Relaxed structures: amorphous Sb39Ge13Se48

A learned potential made each cell by melting and quenching, and DFT then relaxed it at 0 K.

A cell of the glass, with its volume free (Ge13Sb38Se47), relaxed in r2SCAN+rVV10:
98
Lattice="14.3886 0 0 0 14.3886 0 0 0 14.3886" pbc="T T T"
Sb 12.286 0.99 0.205
Se 14.012 12.479 0.438
Se 7.936 3.63 0.729
Se 10.245 10.097 0.91
Se 13.865 6.035 1.046
Sb 0.991 1.823 1.338
Ge 1.072 10.723 1.254
Ge 8.199 5.916 1.476
Se 3.154 11.593 2.026
Sb 11.373 2.895 2.134
Ge 3.318 3.104 2.217
Sb 9.669 13.084 2.48
Se 2.571 5.451 2.567
Se 10.286 6.286 2.612
Sb 6.758 12.862 2.63
Sb 6.93 2.152 2.688
Se 14.177 9.539 2.83
Sb 6.63 9.93 2.832
Se 6.5 6.399 3.08
Sb 10.74 8.888 3.132
Se 13.209 13.771 3.545
Sb 0.234 5.024 3.575
Sb 9.558 1.317 3.716
Sb 13.694 2.083 3.7
Ge 6.774 4.333 4.246
Se 3.019 8.657 4.236
Se 2.736 1.744 4.254
Sb 1.647 12.845 4.425
Se 8.655 9.704 4.453
Se 13.377 7.024 4.666
Sb 0.963 10.032 5.092
Sb 5.027 9.802 5.326
Se 4.215 12.402 5.356
Se 4.779 4.651 5.611
Se 11.967 11.249 5.606
Se 8.656 4.103 5.671
Se 6.29 1.157 5.812
Ge 12.967 13.386 5.856
Ge 4.214 2.297 5.976
Se 1.467 4.848 6.14
Sb 9.179 6.585 6.253
Sb 8.683 13.316 6.551
Se 6.773 7.377 6.849
Se 11.459 0.556 6.903
Se 0.698 13.449 6.872
Se 12.013 4.755 7.098
Sb 14.037 6.38 7.149
Ge 10.543 11.53 7.53
Sb 0.552 2.698 7.612
Se 6.882 11.571 7.608
Se 10.403 9.137 7.704
Ge 6.095 5.159 7.837
Se 3.099 1.868 8.038
Sb 4.427 12.71 7.983
Sb 7.283 0.795 8.368
Se 3.357 10.435 8.59
Se 9.195 2.548 8.727
Se 4.061 6.272 8.778
Se 9.087 5.988 8.92
Ge 12.004 14.318 9.217
Se 12.024 11.946 9.324
Sb 8.636 8.591 9.529
Se 0.292 4.455 9.563
Sb 11.506 5.001 9.669
Se 14.136 0.766 9.829
Ge 8.206 11.585 9.823
Sb 12.441 7.78 10.149
Sb 3.056 4.157 10.37
Sb 10.149 1.202 10.743
Se 5.675 3.143 10.803
Ge 2.657 11.22 10.771
Se 8.137 13.891 10.85
Se 3.182 13.548 10.94
Sb 5.044 7.508 10.973
Se 6.139 11.072 10.962
Se 0.313 11.3 10.989
Se 10.347 8.535 11.495
Ge 0.761 13.679 11.774
Sb 6.906 5.476 12.136
Se 13.7 7.059 12.241
Se 2.246 2.166 12.316
Sb 2.848 6.212 12.414
Sb 12.712 2.953 12.49
Se 10.708 12.396 12.645
Sb 4.726 2.335 13.106
Se 10.763 4.586 13.081
Ge 3.342 10.472 13.059
Sb 7.207 10.551 13.265
Se 5.141 9.081 13.822
Sb 12.377 10.736 13.75
Sb 0.688 4.08 13.917
Sb 11.766 6.767 14.04
Se 8.185 7.252 13.963
Se 1.601 9.122 13.987
Sb 4.844 5.062 14.131
Sb 3.42 12.967 14.142
Sb 6.324 13.17 14.182
Sb 9.665 14.233 14.237

A cell of the glass, with its volume free (Ge13Sb40Se49), relaxed in r2SCAN+rVV10:
102
Lattice="14.4699 0 0 0 14.4699 0 0 0 14.4699" pbc="T T T"
Se 5.204 10.06 0.175
Ge 0.022 6.804 0.36
Se 8.934 10.799 0.377
Sb 10.281 13.134 0.37
Se 6.424 14.258 0.409
Se 2.513 6.992 0.516
Se 0.181 1.116 0.592
Se 3.445 2.794 0.727
Se 10.903 1.839 0.841
Se 7.347 3.517 0.907
Se 2.622 12.929 1.048
Sb 11.346 9.269 1.234
Sb 12.728 11.83 1.427
Se 0.196 4.62 1.765
Se 13.841 8.434 2.313
Sb 5.541 12.899 2.425
Se 11.278 5.471 2.535
Ge 7.985 11.691 2.481
Sb 2.662 5.397 2.587
Se 5.639 6.543 2.703
Sb 3.283 9.169 2.894
Se 9.566 13.489 2.947
Sb 1.275 11.306 3.134
Ge 7.072 4.456 3.244
Sb 12.084 3.08 3.476
Se 5.126 2.744 3.552
Ge 10.707 9.835 3.792
Sb 6.727 0.714 3.897
Sb 1.975 0.924 4
Se 9.729 2.349 4.132
Sb 13.114 6.559 4.133
Se 8.34 10.014 4.102
Sb 11.845 12.216 4.25
Sb 9.233 6.374 4.457
Sb 1.809 7.344 4.6
Se 4.964 9.769 4.846
Se 2.816 12.732 4.759
Ge 5.527 7.433 4.922
Se 14.171 0.119 5.033
Se 1.276 3.499 5.174
Se 14.033 10.699 5.29
Sb 11.243 8.084 5.704
Se 12.297 4.279 5.952
Sb 3.531 2.19 6.077
Se 3.737 6.338 6.057
Sb 9.684 4.059 6.191
Se 5.78 0.137 6.292
Se 7.312 7.017 6.38
Sb 0.759 12.73 6.57
Se 9.589 13.693 6.571
Sb 14.438 2.484 7.367
Sb 6.461 11.65 7.416
Sb 2.848 9.665 7.604
Sb 7.94 1 7.664
Se 2.029 0.759 7.878
Se 4.063 11.821 8.383
Se 9.766 5.869 8.614
Se 9.968 10.448 8.584
Ge 10.508 12.818 8.595
Se 12.912 13.048 8.576
Sb 6.95 8.986 8.747
Se 10.982 1.917 8.817
Se 12.937 7.351 8.791
Ge 13.209 10.106 8.767
Se 6.345 3.89 8.872
Sb 3.479 4.126 9.115
Se 0.628 4.188 9.137
Sb 4.395 7.672 9.131
Ge 0.945 7.234 9.361
Se 1.181 9.942 9.625
Sb 6.871 13.611 9.592
Sb 3.85 1.378 9.933
Sb 13.125 1.023 10.134
Sb 11.129 4.251 10.179
Sb 8.834 7.311 10.814
Se 6.854 10.569 10.97
Sb 9.423 13.499 10.981
Sb 7.155 4.873 11.077
Ge 12.752 7.704 11.145
Sb 9.673 10.484 11.2
Se 12.647 10.106 11.292
Sb 1.569 13.144 11.272
Se 3.092 4.861 11.601
Se 3.872 8.524 11.551
Se 1.889 1.267 11.662
Sb 9.085 2.899 11.763
Se 0.373 6.847 11.772
Se 4.04 12.539 12.005
Se 5.625 1.914 12.133
Se 13.029 3.032 12.195
Sb 12.483 13.547 12.23
Se 10.969 6.622 12.332
Ge 5.922 9.037 12.588
Sb 5.096 4.32 13.162
Se 7.55 7.559 13.362
Se 1.193 10.286 13.537
Ge 12.667 1.276 13.72
Sb 4.08 0.468 13.804
Ge 0.446 12.761 13.783
Ge 3.286 11.263 13.904
Sb 1.189 3.318 14.008
Sb 9.669 4.053 14.379

A cell of the glass, with its volume free (Ge13Sb38Se47), relaxed in r2SCAN+rVV10:
98
Lattice="14.364 0 0 0 14.364 0 0 0 14.364" pbc="T T T"
Sb 10.069 10.797 0
Se 12.515 14.157 0.024
Se 12.706 10.721 0.055
Se 4.33 3.751 0.558
Se 12.132 3.781 0.565
Se 1.245 1.801 0.976
Ge 13.21 1.791 1.113
Sb 10.148 7.935 1.112
Sb 8.097 5.745 1.22
Se 13.239 7.548 1.504
Ge 4.166 12.236 1.495
Se 7.37 2.351 1.602
Sb 14.295 5.17 1.573
Se 4.08 9.871 1.665
Se 6.302 12.978 2.179
Sb 12.353 13.167 2.492
Sb 5.336 1.02 2.579
Se 6.152 6.688 2.612
Se 9.769 13.408 2.582
Se 2.529 13.329 2.808
Sb 3.05 3.94 2.881
Se 2.387 6.513 3.031
Sb 9.464 2.446 3.168
Se 9.574 5.122 3.252
Se 13.014 1.167 3.389
Sb 1.595 11.068 3.774
Se 13.481 4.779 4.02
Sb 10.705 9.969 4.215
Sb 7.829 10.324 4.198
Ge 0.839 6.172 4.849
Ge 4.719 4.436 5.042
Sb 7.154 6.986 4.962
Se 0.08 8.44 4.986
Sb 8.43 13.106 4.996
Se 5.639 1.347 5.081
Se 1.554 1.857 5.135
Se 0.103 12.586 5.292
Sb 3.901 11.127 5.497
Se 4.64 6.879 5.699
Sb 8.161 2.009 5.753
Ge 7.029 4.472 6.014
Se 10.991 3.222 6.111
Sb 10.854 7.842 6.067
Sb 10.92 12.174 6.126
Ge 2.839 3.412 6.357
Se 3.584 13.329 6.702
Ge 1.337 14.299 6.808
Sb 6.89 9.951 6.91
Se 1.521 5.418 7.006
Sb 11.824 1.091 7.318
Sb 13.352 8.532 7.351
Se 3.252 9.531 7.477
Se 6.901 12.511 7.473
Ge 9.29 9.126 7.79
Sb 13.703 11.499 7.765
Sb 12.194 4.866 8.144
Se 3.63 2.115 8.229
Se 6.585 4.63 8.389
Se 10.331 11.186 8.484
Sb 13.828 2.576 8.785
Ge 1.763 10.819 8.764
Sb 5.856 7.106 8.889
Sb 9.636 1.286 9.223
Se 9.437 7.285 9.377
Se 3.381 7.067 9.985
Sb 7.733 12.768 10.041
Sb 2.573 3.52 10.081
Sb 10.249 3.978 10.07
Se 2.6 12.599 10.127
Se 5.681 0.025 10.152
Sb 0.772 8.948 10.389
Se 6.337 10.54 10.561
Se 13.379 5.564 10.685
Se 13.327 10.888 10.66
Se 11.065 0.328 11.21
Sb 7.569 6.739 11.217
Sb 0.345 13.03 11.337
Sb 12.611 2.963 11.386
Se 4.884 4.042 11.359
Sb 11.959 7.693 11.553
Se 10.026 10.228 11.812
Se 2.307 1.608 11.872
Ge 7.838 9.278 11.947
Se 7.938 2.673 12.114
Ge 3.759 5.986 12.084
Sb 6.026 0.909 12.559
Se 1.565 5.3 12.93
Sb 1.688 9.176 13.064
Se 7.855 13.433 13.144
Sb 9.552 1.04 13.333
Se 10.377 6.547 13.272
Sb 4.731 9.755 13.44
Se 5.23 7.093 13.543
Se 3.762 12.726 13.55
Ge 2.336 3.14 13.703
Ge 13.512 8.541 13.699
Sb 1.199 11.934 13.889
Se 7.28 9.592 14.269

A cell of the glass, with its volume free (Ge13Sb40Se49), relaxed in r2SCAN+rVV10:
102
Lattice="14.5397 0 0 0 14.5397 0 0 0 14.5397" pbc="T T T"
Se 13.438 10.988 0.053
Ge 11.598 12.513 0.18
Se 12.832 14.51 0.409
Se 4.542 12.17 0.477
Se 6.942 3.65 0.619
Sb 9.96 8.891 0.699
Sb 0.4 13.025 0.778
Sb 10.401 3.322 0.997
Ge 13.914 4.636 0.961
Sb 7.656 12.11 1.254
Se 1.521 3.808 1.499
Sb 2.292 6.285 1.898
Se 10.187 11.953 2.02
Se 7.836 8.565 2.245
Se 2.443 9.748 2.182
Sb 5.207 3.032 2.391
Sb 6.99 0.236 2.492
Sb 14.441 9.169 2.582
Sb 4.275 13.697 2.628
Se 10.295 1.424 2.846
Se 12.687 4.985 2.94
Se 11.383 8.363 2.852
Se 4.62 5.711 2.957
Se 14.293 1.096 3.421
Se 8.337 4.995 3.582
Se 5.211 11.66 3.976
Ge 9.363 8.454 4.107
Se 14.079 11.229 4.208
Ge 12.978 2.968 4.346
Sb 0.796 6.977 4.371
Ge 2.631 8.947 4.444
Ge 6.763 3.467 4.547
Sb 11.164 13.804 4.639
Se 3.339 1.646 4.859
Ge 10.453 2.858 4.916
Sb 5.144 8.286 5.14
Sb 8.215 13.816 5.231
Ge 1.021 1.188 5.427
Se 8.826 10.433 5.362
Sb 8.617 6.402 5.736
Sb 1.633 11.114 5.722
Sb 3.648 5.863 5.829
Se 7.948 1.781 5.923
Se 0.184 3.369 6.175
Se 12.129 8.64 6.209
Ge 4.267 12.093 6.158
Se 11.437 1.128 6.478
Se 10.785 5.158 6.614
Sb 5.818 4.299 6.907
Se 0.753 13.981 6.888
Ge 10.583 10.312 7.017
Se 11.686 12.454 6.967
Ge 4.286 2.048 7.056
Se 4.812 9.937 7.176
Sb 5.505 14.255 7.825
Ge 0.828 9.895 8.003
Sb 0.607 7.17 8.057
Sb 11.628 7.046 8.216
Sb 9.568 13.879 8.171
Se 3.093 6.729 8.327
Se 2.423 2.682 8.374
Sb 13.038 2.953 8.421
Se 9.206 7.759 8.794
Se 13.364 10.603 9.121
Se 8.07 11.803 9.061
Sb 8.221 3.083 9.27
Sb 13.742 0.344 9.565
Sb 3.244 13.769 9.6
Se 7.372 0.668 9.705
Sb 9.969 10.127 9.664
Se 2.308 10.521 9.753
Se 6.145 6.953 9.883
Se 10.637 2.931 10.334
Se 14.437 4.102 10.336
Sb 4.829 4.375 10.46
Sb 11 0.362 10.735
Sb 5.841 9.453 10.68
Sb 3.195 1.852 10.803
Se 0.319 7.42 10.751
Sb 0.113 10.06 11.331
Sb 2.957 7.554 11.382
Se 4.855 12.751 11.414
Se 7.099 3.729 11.587
Sb 0.408 1.955 11.743
Sb 7.91 6.607 11.92
Se 8.069 9.354 12.078
Se 11.938 8.981 12.375
Sb 12.054 6.479 12.726
Se 10.435 12.23 12.693
Sb 3.577 5.182 12.935
Se 1.334 13.205 12.86
Sb 7.901 12.729 13.021
Ge 3.67 13.583 13.303
Se 2.431 9.045 13.425
Sb 5.044 9.341 13.459
Se 4.034 1.301 13.681
Se 9.697 1.532 13.728
Sb 5.841 6.602 14.024
Se 12.645 3.222 14.107
Sb 7.186 1.04 14.207
Se 9.905 6.39 14.327
Se 14.079 6.753 14.419

A cell of the glass, with its volume free (Ge13Sb38Se47), relaxed in r2SCAN+rVV10:
98
Lattice="14.4497 0 0 0 14.4497 0 0 0 14.4497" pbc="T T T"
Se 9.85 14.097 0.162
Se 6.787 3.319 0.327
Se 11.948 2.35 0.409
Se 12.475 7.037 0.525
Ge 1.11 10.213 0.577
Ge 7.133 5.574 0.953
Se 1.872 8.039 1.087
Sb 3.057 12.027 1.298
Ge 9.023 12.137 1.323
Ge 5.961 8.732 1.551
Se 13.484 13.832 1.701
Sb 13.747 3.667 1.85
Se 5.15 6.514 1.873
Se 13.449 10.32 1.879
Se 6.796 12.869 1.885
Sb 1.36 1.604 2.133
Sb 11.102 0.181 2.372
Sb 3.295 3.775 2.471
Se 8.863 5.861 2.542
Sb 9.39 3.377 2.705
Se 4.27 10.029 2.761
Sb 13.864 7.901 2.993
Se 7.793 9.196 3.003
Se 10.256 12.203 3.324
Se 1.484 5.427 3.405
Ge 6.445 11.1 3.737
Sb 13.86 12.24 3.723
Se 1.936 12.432 3.797
Se 5.753 1.104 3.876
Se 11.307 8.105 3.949
Ge 7.444 2.704 4.502
Se 11.159 3.992 4.549
Se 1.065 1.857 5.149
Sb 4.02 2.961 5.19
Se 6.23 4.493 5.42
Se 0.245 8.762 5.43
Sb 0.459 4.285 5.566
Sb 12.36 9.843 5.714
Se 9.032 1.304 5.783
Ge 11.123 6.18 5.771
Sb 5.592 13.483 5.836
Se 12.75 0.162 6.076
Se 8.781 6.804 6.133
Se 4.63 7.878 6.21
Sb 3.53 10.189 6.472
Se 2.719 5.058 6.644
Se 9.565 12.155 6.917
Sb 0.494 13.764 7.544
Sb 7.924 14.143 7.49
Sb 11.092 2.428 7.643
Se 5.73 11.142 7.589
Se 4.14 0.131 7.727
Ge 11.506 13.32 7.655
Sb 9.109 8.67 7.865
Se 11.779 8.762 8.024
Sb 5.403 2.363 8.33
Se 13.285 11.831 8.27
Sb 12.827 6.059 8.442
Sb 5.992 8.029 8.423
Se 9.133 3.829 8.628
Sb 2.624 3.232 8.751
Sb 1.954 9.579 8.846
Se 13.331 3.425 8.975
Se 10.779 0.389 9.331
Se 5.832 5.565 9.314
Se 2.23 12.107 9.452
Ge 10.543 5.417 9.723
Se 0.275 0.571 9.87
Sb 3.353 5.728 10.094
Se 9.203 7.362 10.156
Sb 5.337 11.607 10.219
Sb 4.161 8.929 10.502
Se 7.682 10.421 10.547
Se 6.234 1.719 10.787
Sb 13.965 7.113 10.933
Se 11.359 11.167 10.956
Ge 0.404 12.895 11.105
Sb 4.126 0.262 11.703
Sb 13.663 4.06 11.653
Sb 2.428 2.569 11.819
Sb 9.071 12.1 11.991
Sb 6.709 4.188 12.181
Sb 10.879 4.665 12.257
Sb 11.466 7.505 12.489
Sb 13.019 1.249 12.697
Sb 3.925 4.808 12.784
Se 0.227 10.054 12.81
Sb 12.814 12.007 12.896
Se 1.801 13.483 13.126
Se 7.79 6.629 13.395
Sb 6.446 9.166 13.393
Se 4.642 11.302 13.405
Ge 1.054 1.289 13.764
Ge 0.205 6.973 13.843
Ge 6.404 13.001 13.805
Se 5.011 0.538 14.11
Sb 9.139 10.107 14.076
Se 0.626 4.529 14.219

A cell of the glass, with its volume free (Ge13Sb40Se49), relaxed in r2SCAN+rVV10:
102
Lattice="14.4748 0 0 0 14.4748 0 0 0 14.4748" pbc="T T T"
Sb 12.765 7.428 0.048
Se 6.313 3.938 0.101
Se 10.837 5.645 0.236
Se 1.826 12.468 0.294
Se 12.677 11.578 0.45
Sb 3.005 9.344 0.548
Sb 9.084 9.276 0.508
Ge 1.409 3.45 0.596
Se 3.905 0.694 0.853
Se 1.534 5.906 0.956
Se 11.048 0.128 1.215
Se 5.985 11.9 1.247
Ge 9.194 6.789 1.541
Sb 5.267 7.476 1.814
Sb 11.652 9.444 1.904
Se 14.465 0.365 2.255
Sb 7.145 5.174 2.434
Sb 0.151 12.151 2.385
Sb 2.475 1.957 2.613
Ge 3.286 5.891 2.605
Sb 7.486 10.28 2.735
Se 4.382 3.846 2.948
Se 0.918 9.274 2.869
Sb 5.099 13.862 2.889
Se 6.843 1.291 3.035
Se 9.327 12.072 3.084
Se 9.709 3.268 3.209
Se 10.44 7.137 3.627
Se 13.329 4.276 3.721
Sb 14.009 6.966 3.708
Sb 12.345 0.85 3.958
Ge 11.082 4.832 4.18
Se 4.393 9.521 4.333
Se 12.378 12.655 4.373
Se 2.007 6.36 4.703
Ge 2.178 10.104 4.702
Se 2.013 12.548 4.685
Se 7.115 6.209 5.342
Se 6.358 12.665 5.309
Sb 7.793 2.092 5.495
Se 9.82 0.414 5.64
Sb 1.475 3.877 5.601
Sb 8.975 12.413 5.636
Se 14.146 0.969 6.002
Se 3.775 0.874 6.219
Se 11.909 9.68 6.238
Sb 14.266 12.882 6.204
Ge 6.057 0.244 6.55
Sb 4.245 3.524 6.549
Se 11.03 5.357 6.52
Se 7.48 9.827 6.517
Sb 13.716 7.831 6.57
Sb 8.764 7.601 6.841
Se 1.317 9.44 6.827
Sb 5.161 6.559 7.061
Sb 4.971 9.514 7.086
Sb 12.047 3.34 7.83
Se 8.978 2.238 8.127
Sb 0.197 4.849 8.074
Se 11.899 12.86 8.312
Ge 11.898 10.496 8.506
Se 6.029 13.584 8.699
Se 1.221 2.64 9.035
Sb 7.185 6.734 9.119
Ge 8.495 4.28 9.17
Sb 3.752 3.36 9.429
Se 10.942 6.985 9.502
Se 13.82 9.575 9.633
Sb 9.5 12.748 9.561
Sb 3.781 14.469 9.582
Se 6.06 9.542 9.711
Se 9.872 10.155 9.723
Se 3.543 5.912 9.959
Sb 10.981 4.514 10.317
Sb 3.781 9.17 10.779
Ge 12.736 7.772 10.866
Sb 2.957 11.958 10.855
Se 6.881 3.46 10.953
Sb 0.118 12.623 11.117
Sb 7.382 0.642 11.345
Se 14.146 6.034 11.418
Sb 0.017 2.752 11.707
Se 7.226 12.186 11.823
Se 4.857 0.588 11.929
Se 11.055 1.315 11.974
Sb 11.005 13.184 12.026
Se 1.144 0.358 12.154
Sb 2.725 6.097 12.53
Sb 2.686 3.223 12.727
Se 11.718 8.921 12.681
Se 7.123 7.045 12.844
Sb 8.214 4.678 12.868
Ge 4.857 12.398 13.022
Se 4.886 9.632 13.105
Se 0.989 9.034 13.375
Ge 0.208 11.299 13.483
Ge 5.142 6.145 13.947
Sb 8.834 12.683 13.906
Sb 7.577 0.771 14.238
Sb 10.12 2.121 14.337
Se 13.589 2.937 14.429
Ge 13.332 0.329 14.462
